Relaxed structures: PdSe2 on WS2

In the stack, the two sheets are strained by up to about 3% to share a cell.

The stack (Pd8S30Se16W15), relaxed in r2SCAN+rVV10:
69
Lattice="11.5695 0 0 -0.2176 11.3652 0 0 0 21.9381" pbc="T T F"
S 6.685 0.253 7.007
S 3.583 1.01 6.999
S 0.479 1.769 6.999
S 8.953 2.526 7.007
S 5.852 3.286 7
S 2.751 4.046 7.002
S 11.223 4.801 7.009
S 8.126 5.555 7.004
S 5.023 6.318 7.003
S 1.924 7.072 7.01
S 10.398 7.825 7.004
S 7.292 8.589 6.999
S 4.195 9.345 7.008
S 1.097 10.099 7.003
S 9.562 10.862 6.998
W 8.466 0.758 8.568
W 5.367 1.519 8.561
W 2.263 2.277 8.556
W 10.734 3.032 8.566
W 7.633 3.79 8.564
W 4.533 4.55 8.56
W 1.435 5.304 8.57
W 9.905 6.061 8.57
W 6.809 6.821 8.559
W 3.707 7.579 8.569
W 0.607 8.337 8.569
W 9.079 9.092 8.554
W 5.977 9.852 8.567
W 2.877 10.608 8.565
W 11.347 11.362 8.557
S 6.682 0.254 10.134
S 3.581 1.019 10.106
S 0.481 1.758 10.111
S 8.952 2.527 10.13
S 5.846 3.291 10.119
S 2.753 4.04 10.131
S 11.222 4.798 10.136
S 8.117 5.555 10.128
S 5.031 6.316 10.121
S 1.923 7.072 10.129
S 10.391 7.833 10.127
S 7.306 8.589 10.112
S 4.194 9.347 10.136
S 1.094 10.107 10.131
S 9.567 10.85 10.118
Se 3.87 0.778 13.443
Se 9.656 0.798 13.421
Se 0.94 2.414 13.422
Se 6.732 2.394 13.419
Se 3.759 6.467 13.412
Se 9.549 6.473 13.407
Se 0.83 8.088 13.395
Se 6.606 8.085 13.419
Pd 0.312 0.167 14.161
Pd 6.1 0.158 14.173
Pd 3.153 3.012 14.167
Pd 8.939 3.017 14.172
Pd 5.987 5.845 14.164
Pd 0.203 5.85 14.161
Pd 3.038 8.693 14.162
Pd 8.825 8.695 14.159
Se 5.357 3.62 14.944
Se 2.422 5.229 14.938
Se 8.21 5.233 14.933
Se 11.031 9.303 14.94
Se 8.103 10.906 14.937
Se 11.139 3.628 14.961
Se 5.24 9.301 14.96
Se 2.307 10.902 14.955
